Relaxed structures from a DFT study of Co at the coincidence interface of Ru(0001) with bcc Ta(110)

They can include metastable forms and reference structures, such as a clean host or a free molecule. Learned potentials proposed many of the starting structures, and made any amorphous part.

A periodic cell (CoRu83Ta40, net moment 1.5 μB), relaxed in r2SCAN with the first 22 atoms held:
124
Lattice="-4.0563 7.0257 0 -6.7605 -7.0257 0 -0.5443 -0.341 24.4468" pbc="T T T"
Ta -5.84 -5.061 20.402
Ta -8.843 -3.606 20.443
Ta -6.482 -2.196 20.449
Ta -9.472 -0.865 20.43
Ta -4.063 -0.865 20.43
Ta -7.08 0.648 20.432
Ta -1.671 0.648 20.432
Ta -4.488 1.965 20.402
Ta -7.491 3.42 20.443
Ta -5.131 4.83 20.449
Ru -6.695 -4.581 22.696
Ru -5.197 -2.349 22.712
Ru -7.977 -2.241 22.729
Ru -2.569 -2.241 22.729
Ru -9.255 0.135 22.736
Ru -3.846 0.135 22.736
Ru -7.994 2.344 22.735
Ru -2.585 2.344 22.735
Ru -5.344 2.445 22.696
Ru -3.846 4.677 22.712
Ru -6.494 -0.021 22.759
Ru -1.085 -0.021 22.759
Ru -6.036 -5.843 0.428
Ru -7.419 -3.502 0.423
Ru -4.706 -3.525 0.416
Ru -8.752 -1.156 0.421
Ru -6.034 -1.19 0.427
Ru -3.344 -1.156 0.421
Ru -7.367 1.162 0.446
Ru -4.684 1.183 0.43
Ru -1.958 1.161 0.445
Ru -6.067 3.523 0.424
Ru -3.355 3.501 0.416
Ru -4.682 5.836 0.427
Ru -6.043 -4.286 2.534
Ru -7.39 -1.951 2.53
Ru -4.679 -1.959 2.528
Ru -1.983 -1.951 2.53
Ru -8.736 0.39 2.533
Ru -6.028 0.381 2.537
Ru -3.328 0.39 2.533
Ru -0.62 0.382 2.541
Ru -7.392 2.73 2.533
Ru -4.692 2.739 2.534
Ru -1.984 2.73 2.531
Ru -3.326 5.066 2.527
Ru -6.03 -5.855 4.67
Ru -7.384 -3.517 4.683
Ru -4.679 -3.514 4.682
Ru -8.735 -1.176 4.679
Ru -6.027 -1.173 4.681
Ru -3.328 -1.175 4.68
Ru -7.382 1.169 4.678
Ru -4.679 1.17 4.674
Ru -1.976 1.168 4.675
Ru -6.032 3.508 4.681
Ru -3.329 3.509 4.681
Ru -4.676 5.85 4.675
Ru -6.022 -4.297 6.822
Ru -7.364 -1.965 6.82
Ru -4.664 -1.953 6.828
Ru -1.96 -1.962 6.818
Ru -8.73 0.383 6.811
Ru -6.032 0.393 6.821
Ru -3.323 0.381 6.819
Ru -0.624 0.393 6.812
Ru -7.38 2.735 6.835
Ru -4.671 2.725 6.832
Ru -1.971 2.735 6.825
Ru -3.314 5.069 6.82
Ru -6.036 -5.867 8.906
Ru -7.369 -3.534 8.946
Ru -4.681 -3.505 8.94
Ru -8.686 -1.191 8.907
Ru -6.016 -1.167 8.93
Ru -3.276 -1.187 8.919
Ru -7.4 1.18 8.928
Ru -4.675 1.156 8.931
Ru -1.982 1.175 8.926
Ru -6.019 3.502 8.943
Ru -3.325 3.516 8.93
Ru -4.659 5.867 8.91
Co -0.66 0.453 10.927
Ru -10.022 -1.894 11.043
Ru -8.794 0.328 11.045
Ru -6.09 0.468 11.047
Ru -6.005 -4.399 11.102
Ru -7.235 -2.034 11.099
Ru -4.616 -1.898 11.066
Ru -3.332 0.334 11.084
Ru -4.64 2.655 11.085
Ru -7.412 2.783 11.095
Ru -2.018 2.773 11.099
Ru -5.869 5.035 11.109
Ta -10.928 -0.133 13.279
Ta -7.443 -4.298 13.351
Ta -5.026 -2.966 13.359
Ta -8.087 -1.468 13.374
Ta -2.675 -1.478 13.379
Ta -5.496 -0.181 13.378
Ta -8.485 1.321 13.366
Ta -3.099 1.349 13.379
Ta -6.076 2.692 13.359
Ta -3.71 4.106 13.355
Ta -5.95 -5.001 15.723
Ta -8.916 -3.615 15.72
Ta -6.503 -2.207 15.742
Ta -9.49 -0.791 15.704
Ta -4.061 -0.803 15.731
Ta -7.017 0.586 15.735
Ta -1.599 0.592 15.709
Ta -4.6 2.022 15.73
Ta -7.555 3.398 15.732
Ta -5.151 4.826 15.741
Ta -7.403 -4.32 18.047
Ta -4.996 -2.905 18.072
Ta -7.965 -1.522 18.065
Ta -2.549 -1.524 18.068
Ta -10.952 -0.092 18.058
Ta -5.543 -0.1 18.069
Ta -8.499 1.302 18.066
Ta -3.087 1.305 18.065
Ta -6.049 2.699 18.053
Ta -3.646 4.126 18.066

A periodic cell (CoRu83Ta40, net moment 1.6 μB), relaxed in r2SCAN with the first 22 atoms held:
124
Lattice="-4.0563 7.0257 0 -6.7605 -7.0257 0 -0.5443 -0.341 24.4468" pbc="T T T"
Ta -5.84 -5.061 20.402
Ta -8.843 -3.606 20.443
Ta -6.482 -2.196 20.449
Ta -9.472 -0.865 20.43
Ta -4.063 -0.865 20.43
Ta -7.08 0.648 20.432
Ta -1.671 0.648 20.432
Ta -4.488 1.965 20.402
Ta -7.491 3.42 20.443
Ta -5.131 4.83 20.449
Ru -6.695 -4.581 22.696
Ru -5.197 -2.349 22.712
Ru -7.977 -2.241 22.729
Ru -2.569 -2.241 22.729
Ru -9.255 0.135 22.736
Ru -3.846 0.135 22.736
Ru -7.994 2.344 22.735
Ru -2.585 2.344 22.735
Ru -5.344 2.445 22.696
Ru -3.846 4.677 22.712
Ru -6.494 -0.021 22.759
Ru -1.085 -0.021 22.759
Ru -6.051 -5.841 0.429
Ru -7.434 -3.5 0.422
Ru -4.722 -3.523 0.415
Ru -8.769 -1.155 0.422
Ru -6.05 -1.188 0.427
Ru -3.36 -1.154 0.423
Ru -7.383 1.163 0.445
Ru -4.699 1.185 0.429
Ru -1.975 1.163 0.447
Ru -6.083 3.526 0.423
Ru -3.37 3.502 0.415
Ru -4.698 5.838 0.429
Ru -6.072 -4.283 2.533
Ru -4.706 -1.956 2.528
Ru -7.419 -1.949 2.533
Ru -2.011 -1.949 2.53
Ru -8.764 0.394 2.532
Ru -6.056 0.385 2.537
Ru -3.356 0.393 2.533
Ru -0.648 0.385 2.537
Ru -7.421 2.732 2.532
Ru -4.721 2.742 2.535
Ru -2.013 2.732 2.53
Ru -3.355 5.069 2.528
Ru -6.074 -5.851 4.671
Ru -7.427 -3.515 4.679
Ru -4.723 -3.511 4.683
Ru -8.779 -1.169 4.675
Ru -6.071 -1.17 4.676
Ru -3.369 -1.17 4.679
Ru -7.427 1.172 4.678
Ru -4.72 1.175 4.674
Ru -2.02 1.171 4.675
Ru -6.074 3.513 4.685
Ru -3.371 3.514 4.681
Ru -4.72 5.857 4.678
Ru -6.074 -4.294 6.822
Ru -7.422 -1.958 6.812
Ru -2.015 -1.956 6.82
Ru -4.723 -1.949 6.821
Ru -8.789 0.393 6.814
Ru -6.087 0.398 6.816
Ru -3.38 0.387 6.828
Ru -0.682 0.401 6.824
Ru -7.438 2.738 6.831
Ru -4.723 2.729 6.829
Ru -2.029 2.737 6.827
Ru -3.374 5.076 6.817
Ru -6.109 -5.857 8.928
Ru -7.429 -3.521 8.924
Ru -4.743 -3.493 8.94
Ru -8.758 -1.178 8.885
Ru -6.087 -1.166 8.918
Ru -3.355 -1.184 8.92
Ru -7.466 1.181 8.93
Ru -4.752 1.155 8.935
Ru -2.058 1.189 8.937
Ru -6.079 3.496 8.933
Ru -3.386 3.528 8.936
Ru -4.73 5.871 8.927
Co -7.356 -2.01 10.929
Ru -8.854 0.338 11.043
Ru -3.316 5.149 11.05
Ru -6.048 -4.359 11.097
Ru -4.72 -1.882 11.084
Ru -3.441 0.339 11.072
Ru -6.201 0.421 11.103
Ru -0.778 0.461 11.092
Ru -4.706 2.654 11.085
Ru -7.474 2.786 11.084
Ru -2.046 2.815 11.104
Ru -5.969 5.003 11.055
Ta -7.942 -1.476 13.28
Ta -7.352 -4.314 13.361
Ta -4.921 -2.965 13.361
Ta -2.571 -1.429 13.378
Ta -10.791 -0.136 13.38
Ta -5.382 -0.122 13.391
Ta -8.36 1.3 13.359
Ta -2.982 1.35 13.368
Ta -6.017 2.749 13.352
Ta -3.589 4.088 13.352
Ta -5.878 -5.006 15.723
Ta -8.847 -3.619 15.723
Ta -6.442 -2.202 15.707
Ta -9.382 -0.805 15.7
Ta -3.995 -0.793 15.731
Ta -6.945 0.593 15.744
Ta -1.536 0.598 15.746
Ta -4.536 2.035 15.732
Ta -7.493 3.412 15.727
Ta -5.079 4.831 15.732
Ta -7.37 -4.322 18.048
Ta -4.967 -2.899 18.064
Ta -7.923 -1.523 18.06
Ta -2.515 -1.516 18.07
Ta -10.911 -0.094 18.062
Ta -5.511 -0.092 18.065
Ta -8.465 1.307 18.069
Ta -3.058 1.31 18.074
Ta -6.02 2.71 18.052
Ta -3.611 4.127 18.066

A periodic cell (CoRu83Ta40, net moment 1.5 μB), relaxed in r2SCAN with the first 22 atoms held:
124
Lattice="-4.0563 7.0257 0 -6.7605 -7.0257 0 -0.5443 -0.341 24.4468" pbc="T T T"
Ta -5.84 -5.061 20.402
Ta -8.843 -3.606 20.443
Ta -6.482 -2.196 20.449
Ta -9.472 -0.865 20.43
Ta -4.063 -0.865 20.43
Ta -7.08 0.648 20.432
Ta -1.671 0.648 20.432
Ta -4.488 1.965 20.402
Ta -7.491 3.42 20.443
Ta -5.131 4.83 20.449
Ru -6.695 -4.581 22.696
Ru -5.197 -2.349 22.712
Ru -7.977 -2.241 22.729
Ru -2.569 -2.241 22.729
Ru -9.255 0.135 22.736
Ru -3.846 0.135 22.736
Ru -7.994 2.344 22.735
Ru -2.585 2.344 22.735
Ru -5.344 2.445 22.696
Ru -3.846 4.677 22.712
Ru -6.494 -0.021 22.759
Ru -1.085 -0.021 22.759
Ru -6.041 -5.841 0.43
Ru -7.424 -3.501 0.423
Ru -4.712 -3.524 0.417
Ru -8.758 -1.154 0.421
Ru -6.04 -1.189 0.428
Ru -3.35 -1.154 0.421
Ru -7.373 1.163 0.447
Ru -4.689 1.184 0.429
Ru -1.965 1.162 0.444
Ru -6.073 3.525 0.424
Ru -3.36 3.502 0.416
Ru -4.688 5.837 0.428
Ru -6.054 -4.283 2.535
Ru -4.689 -1.957 2.528
Ru -7.401 -1.949 2.531
Ru -1.992 -1.949 2.529
Ru -8.746 0.392 2.534
Ru -6.038 0.383 2.537
Ru -3.338 0.392 2.539
Ru -0.629 0.384 2.537
Ru -7.403 2.731 2.533
Ru -4.702 2.742 2.534
Ru -1.994 2.732 2.532
Ru -3.336 5.069 2.529
Ru -6.045 -5.852 4.674
Ru -7.398 -3.513 4.683
Ru -4.696 -3.512 4.682
Ru -8.751 -1.171 4.68
Ru -6.043 -1.171 4.682
Ru -3.343 -1.173 4.677
Ru -7.4 1.171 4.677
Ru -4.695 1.174 4.672
Ru -1.991 1.17 4.674
Ru -6.048 3.512 4.681
Ru -3.344 3.514 4.686
Ru -4.691 5.855 4.68
Ru -6.041 -4.296 6.83
Ru -7.385 -1.957 6.821
Ru -1.976 -1.957 6.816
Ru -4.686 -1.947 6.824
Ru -8.752 0.388 6.823
Ru -6.052 0.396 6.816
Ru -3.344 0.385 6.818
Ru -0.644 0.398 6.815
Ru -7.401 2.737 6.834
Ru -4.691 2.729 6.825
Ru -1.99 2.735 6.825
Ru -3.335 5.078 6.825
Ru -6.057 -5.863 8.934
Ru -7.393 -3.525 8.934
Ru -4.698 -3.49 8.934
Ru -8.712 -1.185 8.913
Ru -6.038 -1.157 8.933
Ru -3.3 -1.173 8.918
Ru -7.425 1.179 8.935
Ru -4.692 1.151 8.927
Ru -2.025 1.174 8.92
Ru -6.044 3.5 8.931
Ru -3.347 3.529 8.931
Ru -4.686 5.867 8.929
Co -3.394 0.333 11.009
Ru -5.998 -4.343 11.077
Ru -7.276 -2.034 11.091
Ru -10.045 -1.883 11.066
Ru -4.629 -1.866 11.068
Ru -8.8 0.336 11.069
Ru -6.101 0.475 11.063
Ru -0.745 0.458 11.074
Ru -4.653 2.657 11.065
Ru -2.047 2.746 11.068
Ru -7.441 2.784 11.085
Ru -5.904 4.978 11.082
Ta -7.417 -4.321 13.341
Ta -3.044 1.317 13.318
Ta -6.056 2.714 13.345
Ta -5.011 -2.955 13.355
Ta -8.046 -1.463 13.383
Ta -2.639 -1.465 13.358
Ta -10.866 -0.164 13.376
Ta -5.459 -0.167 13.371
Ta -8.446 1.333 13.37
Ta -3.65 4.058 13.351
Ta -5.931 -5.005 15.723
Ta -8.887 -3.622 15.722
Ta -6.477 -2.207 15.743
Ta -9.45 -0.801 15.73
Ta -4.038 -0.806 15.718
Ta -6.988 0.589 15.737
Ta -1.591 0.594 15.72
Ta -4.566 2.017 15.708
Ta -7.534 3.398 15.722
Ta -5.127 4.816 15.73
Ta -7.393 -4.324 18.048
Ta -6.037 2.701 18.045
Ta -4.985 -2.905 18.069
Ta -7.947 -1.524 18.071
Ta -2.538 -1.525 18.064
Ta -10.941 -0.097 18.063
Ta -5.528 -0.096 18.063
Ta -8.487 1.305 18.07
Ta -3.078 1.304 18.064
Ta -3.634 4.121 18.066

A periodic cell (CoRu83Ta40, net moment 1.6 μB), relaxed in r2SCAN with the first 22 atoms held:
124
Lattice="-4.0563 7.0257 0 -6.7605 -7.0257 0 -0.5443 -0.341 24.4468" pbc="T T T"
Ta -5.84 -5.061 20.402
Ta -8.843 -3.606 20.443
Ta -6.482 -2.196 20.449
Ta -9.472 -0.865 20.43
Ta -4.063 -0.865 20.43
Ta -7.08 0.648 20.432
Ta -1.671 0.648 20.432
Ta -4.488 1.965 20.402
Ta -7.491 3.42 20.443
Ta -5.131 4.83 20.449
Ru -6.695 -4.581 22.696
Ru -5.197 -2.349 22.712
Ru -7.977 -2.241 22.729
Ru -2.569 -2.241 22.729
Ru -9.255 0.135 22.736
Ru -3.846 0.135 22.736
Ru -7.994 2.344 22.735
Ru -2.585 2.344 22.735
Ru -5.344 2.445 22.696
Ru -3.846 4.677 22.712
Ru -6.494 -0.021 22.759
Ru -1.085 -0.021 22.759
Ru -6.041 -5.84 0.429
Ru -7.425 -3.5 0.424
Ru -4.713 -3.523 0.416
Ru -8.759 -1.154 0.421
Ru -6.04 -1.187 0.428
Ru -3.35 -1.153 0.422
Ru -7.373 1.164 0.446
Ru -4.69 1.185 0.43
Ru -1.965 1.164 0.446
Ru -6.073 3.526 0.425
Ru -3.36 3.504 0.415
Ru -4.688 5.838 0.427
Ru -6.054 -4.282 2.535
Ru -4.689 -1.955 2.529
Ru -7.401 -1.947 2.529
Ru -1.993 -1.947 2.53
Ru -8.747 0.395 2.533
Ru -6.039 0.387 2.538
Ru -3.339 0.395 2.534
Ru -0.63 0.387 2.537
Ru -7.404 2.734 2.533
Ru -4.703 2.744 2.533
Ru -1.995 2.734 2.532
Ru -3.337 5.071 2.534
Ru -6.048 -5.849 4.678
Ru -7.4 -3.512 4.686
Ru -4.697 -3.508 4.684
Ru -8.751 -1.168 4.676
Ru -6.044 -1.167 4.678
Ru -3.344 -1.169 4.678
Ru -7.4 1.175 4.676
Ru -4.695 1.177 4.674
Ru -1.993 1.174 4.676
Ru -6.049 3.514 4.686
Ru -3.345 3.516 4.68
Ru -4.693 5.859 4.676
Ru -6.044 -4.292 6.83
Ru -7.388 -1.952 6.814
Ru -1.976 -1.952 6.819
Ru -4.687 -1.944 6.826
Ru -8.752 0.388 6.817
Ru -6.055 0.402 6.822
Ru -3.345 0.389 6.823
Ru -0.646 0.403 6.816
Ru -7.399 2.741 6.831
Ru -4.692 2.736 6.825
Ru -1.993 2.743 6.828
Ru -3.336 5.082 6.823
Ru -6.057 -5.863 8.931
Ru -7.394 -3.516 8.935
Ru -4.701 -3.492 8.931
Ru -8.725 -1.188 8.917
Ru -6.04 -1.154 8.928
Ru -3.302 -1.182 8.914
Ru -7.426 1.182 8.929
Ru -4.703 1.166 8.928
Ru -2.022 1.184 8.924
Ru -6.043 3.509 8.944
Ru -3.348 3.547 8.925
Ru -4.674 5.874 8.927
Co -10.051 -1.879 11.013
Ru -6.01 -4.359 11.076
Ru -7.28 -2.01 11.078
Ru -4.644 -1.887 11.065
Ru -8.802 0.32 11.066
Ru -3.39 0.328 11.069
Ru -6.106 0.489 11.066
Ru -0.724 0.497 11.059
Ru -4.643 2.692 11.064
Ru -7.455 2.763 11.086
Ru -2.034 2.794 11.078
Ru -5.864 5.013 11.103
Ta -7.402 -4.321 13.345
Ta -6.047 2.71 13.344
Ta -3.656 4.077 13.313
Ta -4.997 -2.971 13.359
Ta -8.049 -1.474 13.374
Ta -2.636 -1.467 13.375
Ta -10.861 -0.17 13.351
Ta -5.459 -0.172 13.378
Ta -8.435 1.313 13.369
Ta -3.041 1.337 13.362
Ta -5.926 -5.009 15.721
Ta -8.894 -3.626 15.708
Ta -6.477 -2.215 15.738
Ta -9.449 -0.804 15.719
Ta -4.038 -0.808 15.728
Ta -6.989 0.583 15.741
Ta -1.581 0.586 15.729
Ta -4.575 2.014 15.723
Ta -7.529 3.397 15.723
Ta -5.117 4.809 15.724
Ta -7.393 -4.328 18.046
Ta -6.038 2.699 18.049
Ta -4.985 -2.907 18.069
Ta -7.949 -1.529 18.067
Ta -2.537 -1.527 18.066
Ta -10.939 -0.1 18.062
Ta -5.531 -0.1 18.068
Ta -8.487 1.301 18.069
Ta -3.079 1.302 18.066
Ta -3.633 4.119 18.064

A periodic cell (CoRu83Ta40, net moment 1.5 μB), relaxed in r2SCAN with the first 22 atoms held:
124
Lattice="-4.0563 7.0257 0 -6.7605 -7.0257 0 -0.5443 -0.341 24.4468" pbc="T T T"
Ta -5.84 -5.061 20.402
Ta -8.843 -3.606 20.443
Ta -6.482 -2.196 20.449
Ta -9.472 -0.865 20.43
Ta -4.063 -0.865 20.43
Ta -7.08 0.648 20.432
Ta -1.671 0.648 20.432
Ta -4.488 1.965 20.402
Ta -7.491 3.42 20.443
Ta -5.131 4.83 20.449
Ru -6.695 -4.581 22.696
Ru -5.197 -2.349 22.712
Ru -7.977 -2.241 22.729
Ru -2.569 -2.241 22.729
Ru -9.255 0.135 22.736
Ru -3.846 0.135 22.736
Ru -7.994 2.344 22.735
Ru -2.585 2.344 22.735
Ru -5.344 2.445 22.696
Ru -3.846 4.677 22.712
Ru -6.494 -0.021 22.759
Ru -1.085 -0.021 22.759
Ru -6.04 -5.839 0.429
Ru -7.423 -3.498 0.424
Ru -4.711 -3.521 0.416
Ru -8.757 -1.152 0.422
Ru -6.039 -1.186 0.429
Ru -3.349 -1.152 0.422
Ru -7.372 1.166 0.446
Ru -4.688 1.187 0.428
Ru -1.963 1.166 0.446
Ru -6.071 3.528 0.423
Ru -3.359 3.504 0.415
Ru -4.686 5.84 0.428
Ru -6.051 -4.279 2.534
Ru -4.686 -1.952 2.529
Ru -7.399 -1.944 2.531
Ru -1.989 -1.943 2.529
Ru -8.743 0.397 2.534
Ru -6.035 0.389 2.537
Ru -3.335 0.397 2.533
Ru -0.628 0.389 2.538
Ru -7.4 2.736 2.532
Ru -4.699 2.747 2.54
Ru -1.992 2.736 2.532
Ru -3.335 5.074 2.527
Ru -6.042 -5.844 4.675
Ru -7.395 -3.506 4.681
Ru -4.693 -3.504 4.681
Ru -8.747 -1.164 4.679
Ru -6.04 -1.164 4.677
Ru -3.338 -1.164 4.678
Ru -7.396 1.178 4.681
Ru -4.69 1.181 4.672
Ru -1.988 1.178 4.682
Ru -6.044 3.52 4.678
Ru -3.34 3.522 4.68
Ru -4.688 5.863 4.682
Ru -6.038 -4.285 6.826
Ru -7.38 -1.948 6.821
Ru -4.68 -1.938 6.828
Ru -1.973 -1.949 6.819
Ru -8.746 0.396 6.819
Ru -6.044 0.409 6.815
Ru -3.339 0.397 6.819
Ru -0.641 0.408 6.821
Ru -7.393 2.747 6.826
Ru -4.685 2.74 6.825
Ru -1.987 2.748 6.827
Ru -3.329 5.086 6.823
Ru -6.047 -5.851 8.925
Ru -7.386 -3.509 8.94
Ru -4.697 -3.486 8.927
Ru -8.704 -1.175 8.911
Ru -3.297 -1.173 8.912
Ru -6.027 -1.144 8.923
Ru -7.42 1.191 8.932
Ru -4.693 1.193 8.934
Ru -2.014 1.197 8.935
Ru -6.025 3.508 8.932
Ru -3.356 3.537 8.93
Ru -4.681 5.876 8.925
Co -4.637 2.687 11.047
Ru -6 -4.343 11.074
Ru -7.244 -1.986 11.095
Ru -10.049 -1.888 11.053
Ru -4.632 -1.877 11.06
Ru -8.799 0.325 11.068
Ru -3.376 0.342 11.065
Ru -6.094 0.502 11.059
Ru -0.699 0.502 11.056
Ru -7.416 2.784 11.077
Ru -2.047 2.798 11.096
Ru -5.889 4.986 11.094
Ta -7.416 -4.333 13.347
Ta -6.058 2.672 13.314
Ta -3.681 4.04 13.329
Ta -5.009 -2.983 13.353
Ta -8.076 -1.496 13.384
Ta -2.649 -1.496 13.376
Ta -10.886 -0.184 13.371
Ta -5.477 -0.199 13.367
Ta -8.451 1.306 13.369
Ta -3.046 1.304 13.357
Ta -5.935 -5.019 15.722
Ta -8.9 -3.641 15.716
Ta -6.489 -2.225 15.741
Ta -9.461 -0.818 15.729
Ta -4.047 -0.819 15.723
Ta -6.998 0.572 15.733
Ta -1.59 0.572 15.733
Ta -4.585 2.002 15.707
Ta -7.541 3.383 15.72
Ta -5.134 4.797 15.732
Ta -7.397 -4.332 18.049
Ta -6.042 2.693 18.044
Ta -4.99 -2.913 18.068
Ta -7.954 -1.533 18.07
Ta -2.544 -1.533 18.067
Ta -10.944 -0.105 18.067
Ta -5.535 -0.106 18.064
Ta -8.491 1.296 18.067
Ta -3.083 1.296 18.064
Ta -3.639 4.112 18.065

A periodic cell (CoRu83Ta40, net moment 1.6 μB), relaxed in r2SCAN with the first 22 atoms held:
124
Lattice="-4.0563 7.0257 0 -6.7605 -7.0257 0 -0.5443 -0.341 24.4468" pbc="T T T"
Ta -5.84 -5.061 20.402
Ta -8.843 -3.606 20.443
Ta -6.482 -2.196 20.449
Ta -9.472 -0.865 20.43
Ta -4.063 -0.865 20.43
Ta -7.08 0.648 20.432
Ta -1.671 0.648 20.432
Ta -4.488 1.965 20.402
Ta -7.491 3.42 20.443
Ta -5.131 4.83 20.449
Ru -6.695 -4.581 22.696
Ru -5.197 -2.349 22.712
Ru -7.977 -2.241 22.729
Ru -2.569 -2.241 22.729
Ru -9.255 0.135 22.736
Ru -3.846 0.135 22.736
Ru -7.994 2.344 22.735
Ru -2.585 2.344 22.735
Ru -5.344 2.445 22.696
Ru -3.846 4.677 22.712
Ru -6.494 -0.021 22.759
Ru -1.085 -0.021 22.759
Ru -6.045 -5.846 0.43
Ru -7.429 -3.506 0.423
Ru -4.716 -3.528 0.416
Ru -8.762 -1.159 0.422
Ru -6.043 -1.192 0.428
Ru -3.354 -1.159 0.423
Ru -7.377 1.158 0.446
Ru -4.693 1.18 0.429
Ru -1.968 1.159 0.444
Ru -6.077 3.521 0.424
Ru -3.364 3.498 0.414
Ru -4.692 5.833 0.427
Ru -6.061 -4.292 2.535
Ru -7.409 -1.957 2.528
Ru -4.696 -1.964 2.529
Ru -2 -1.957 2.53
Ru -8.753 0.385 2.534
Ru -6.045 0.377 2.538
Ru -3.345 0.385 2.533
Ru -0.636 0.377 2.536
Ru -7.41 2.724 2.532
Ru -4.709 2.734 2.533
Ru -2.001 2.724 2.538
Ru -3.343 5.062 2.527
Ru -6.057 -5.864 4.678
Ru -7.409 -3.525 4.683
Ru -4.707 -3.522 4.681
Ru -8.762 -1.183 4.682
Ru -6.054 -1.181 4.677
Ru -3.353 -1.183 4.678
Ru -7.41 1.16 4.678
Ru -4.706 1.162 4.677
Ru -2 1.159 4.673
Ru -6.058 3.5 4.682
Ru -3.355 3.504 4.678
Ru -4.702 5.844 4.676
Ru -6.056 -4.309 6.827
Ru -7.401 -1.972 6.815
Ru -4.702 -1.963 6.823
Ru -1.991 -1.973 6.822
Ru -8.768 0.372 6.823
Ru -6.067 0.383 6.821
Ru -3.359 0.374 6.815
Ru -0.659 0.383 6.817
Ru -7.415 2.723 6.828
Ru -4.701 2.716 6.824
Ru -2.007 2.723 6.828
Ru -3.35 5.061 6.824
Ru -6.079 -5.883 8.932
Ru -7.423 -3.552 8.933
Ru -4.714 -3.506 8.932
Ru -8.732 -1.206 8.913
Ru -6.055 -1.177 8.925
Ru -3.321 -1.201 8.908
Ru -4.722 1.143 8.934
Ru -7.442 1.166 8.928
Ru -2.033 1.173 8.919
Ru -6.055 3.477 8.932
Ru -3.351 3.505 8.937
Ru -4.703 5.846 8.927
Co -2.044 2.758 11.046
Ru -6.046 -4.367 11.071
Ru -7.301 -2.051 11.075
Ru -4.648 -1.875 11.068
Ru -8.818 0.317 11.06
Ru -3.399 0.332 11.052
Ru -6.167 0.423 11.077
Ru -0.755 0.465 11.079
Ru -4.652 2.641 11.093
Ru -7.457 2.764 11.075
Ru -5.936 4.965 11.074
Ru -3.314 5.129 11.069
Ta -7.394 -4.263 13.313
Ta -2.998 1.372 13.338
Ta -6.038 2.749 13.344
Ta -4.987 -2.927 13.354
Ta -8.006 -1.417 13.371
Ta -2.599 -1.424 13.371
Ta -10.831 -0.113 13.385
Ta -5.405 -0.113 13.385
Ta -8.42 1.36 13.36
Ta -3.638 4.107 13.351
Ta -5.906 -4.978 15.72
Ta -8.865 -3.596 15.71
Ta -6.458 -2.183 15.732
Ta -9.426 -0.777 15.724
Ta -4.015 -0.778 15.728
Ta -6.966 0.616 15.74
Ta -1.562 0.621 15.731
Ta -4.55 2.047 15.718
Ta -7.515 3.427 15.721
Ta -5.108 4.847 15.736
Ta -7.382 -4.311 18.045
Ta -6.029 2.714 18.048
Ta -4.976 -2.892 18.066
Ta -7.935 -1.511 18.066
Ta -2.528 -1.511 18.07
Ta -10.928 -0.083 18.063
Ta -5.518 -0.083 18.067
Ta -8.476 1.318 18.069
Ta -3.066 1.319 18.067
Ta -3.624 4.135 18.065
